Relaxed crystal structures

Ca3Sc4O8 (R-3m), relaxed in HSE06:
{"group": "R-3m", "cell": {"a": 6.486, "c": 15.559}, "sites": [["Ca", "9d", 0.5, 0, 0.5], ["Sc", "3b", 0, 0, 0.5], ["Sc", "9e", 0.5, 0, 0], ["O", "6c", 0, 0, 0.2575], ["O", "18h", 0.1852, 0.8148, 0.0824]]}

Sr3Sc4O8 (R-3m), relaxed in r2SCAN:
{"group": "R-3m", "cell": {"a": 6.718, "c": 15.929}, "sites": [["Sr", "9d", 0.5, 0, 0.5], ["Sc", "3b", 0, 0, 0.5], ["Sc", "9e", 0.5, 0, 0], ["O", "6c", 0, 0, 0.2636], ["O", "18h", 0.191, 0.809, 0.08]]}

Ca3Sc4O8 (Cmcm), relaxed in r2SCAN:
{"group": "Cmcm", "cell": {"a": 3.178, "b": 10.561, "c": 21.525}, "sites": [["Ca", "4c", 0, 0.9329, 0.25], ["Ca", "8f", 0, 0.1401, 0.0328], ["Sc", "8f", 0, 0.4138, 0.1009], ["Sc", "8f", 0, 0.6772, 0.1661], ["O", "4b", 0, 0.5, 0], ["O", "8f", 0, 0.7817, 0.0716], ["O", "8f", 0, 0.0471, 0.1313], ["O", "8f", 0, 0.3136, 0.1832], ["O", "4c", 0, 0.5923, 0.25]]}
